Relaxed crystal structures

Bi2CdO6 (P-31m), relaxed in r2SCAN+rVV10:
{"group": "P-31m", "cell": {"a": 5.53, "c": 4.724}, "sites": [["Cd", "1a", 0, 0, 0], ["Bi", "2d", "1/3", "2/3", 0.5], ["O", "6k", 0.3559, 0, 0.2615]]}

LiBiTeO6 (P312), relaxed in r2SCAN+rVV10:
{"group": "P312", "cell": {"a": 5.313, "c": 4.658}, "sites": [["Li", "1a", 0, 0, 0], ["Bi", "1d", "1/3", "2/3", 0.5], ["Te", "1f", "2/3", "1/3", 0.5], ["O", "6l", 0.3718, 0.0234, 0.2662]]}

YBiO4 (P2/c), relaxed in r2SCAN+rVV10:
{"group": "P2/c", "cell": {"a": 5.228, "b": 5.476, "c": 5.456, "beta": 93.37}, "sites": [["Y", "2f", 0.5, 0.7379, 0.25], ["Bi", "2e", 0, 0.2229, 0.25], ["O", "4g", 0.2489, 0.0476, 1.0294], ["O", "4g", 0.2543, 0.445, 0.4347]]}

YBiO4 (C2/c), relaxed in r2SCAN+rVV10:
{"group": "I2/c", "cell": {"a": 5.44, "b": 11.06, "c": 5.226, "beta": 95.05}, "sites": [["Y", "4e", 0, 0.6345, 0.25], ["Bi", "4e", 0, 0.1044, 0.25], ["O", "8f", 0.2469, 0.0275, 0.0131], ["O", "8f", 0.1772, 0.2188, 0.5058]]}

LuBiO4 (P4/nbm), relaxed in r2SCAN+rVV10:
{"group": "P4/nbm", "origin": 2, "cell": {"a": 5.385, "c": 5.164}, "sites": [["Lu", "2a", 0.25, 0.25, 0], ["Bi", "2d", 0.75, 0.25, 0.5], ["O", "8m", 0.0458, 0.9542, 0.2442]]}

YBiO4 (P4/nbm), relaxed in r2SCAN+rVV10:
{"group": "P4/nbm", "origin": 2, "cell": {"a": 5.464, "c": 5.213}, "sites": [["Y", "2a", 0.25, 0.25, 0], ["Bi", "2d", 0.75, 0.25, 0.5], ["O", "8m", 0.049, 0.951, 0.248]]}

YBiO4 (C2/c), relaxed in r2SCAN+rVV10:
{"group": "C2/c", "cell": {"a": 11.445, "b": 5.357, "c": 5.472, "beta": 112.1}, "sites": [["Bi", "4c", 0.25, 0.25, 0], ["Y", "4e", 0, 0.2398, 0.25], ["O", "8f", 0.1437, 0.0385, 0.6442], ["O", "8f", 0.1055, 0.4452, 1.0176]]}

YBiO4 (I41/amd), relaxed in r2SCAN+rVV10:
{"group": "I4_1/amd", "origin": 2, "cell": {"a": 7.279, "c": 6.976}, "sites": [["Y", "4a", 0, 0.75, 0.125], ["Bi", "4b", 0, 0.25, 0.375], ["O", "16h", 0, 0.4389, 0.169]]}
